Relaxed crystal structures

TiVO2(OH)4 (C2), relaxed in r2SCAN+rVV10:
{"group": "I2", "cell": {"a": 8.775, "b": 3.816, "c": 6.043, "beta": 89.77}, "sites": [["V", "2a", 0, 0.09, 0], ["O", "2a", 0, 0.5157, 0], ["Ti", "2b", 0, 0.065, 0.5], ["O", "2b", 0, 0.5139, 0.5], ["O", "4c", 0.1511, 0.0182, 0.2461], ["O", "4c", 0.8506, 0.02, 0.2482], ["H", "4c", 0.2301, 0.209, 0.2458], ["H", "4c", 0.7838, 0.8088, 0.243]]}

TaO2(OH) (Ima2), relaxed in r2SCAN+rVV10:
{"group": "Ima2", "cell": {"a": 3.82, "b": 16.296, "c": 3.874}, "sites": [["Ta", "4b", 0.25, 0.0836, 0], ["O", "4b", 0.25, 0.0855, 0.4863], ["O", "4b", 0.25, 0.2002, 0.9866], ["O", "4b", 0.25, 0.5505, 0.4836], ["H", "4b", 0.25, 0.2374, 0.778]]}
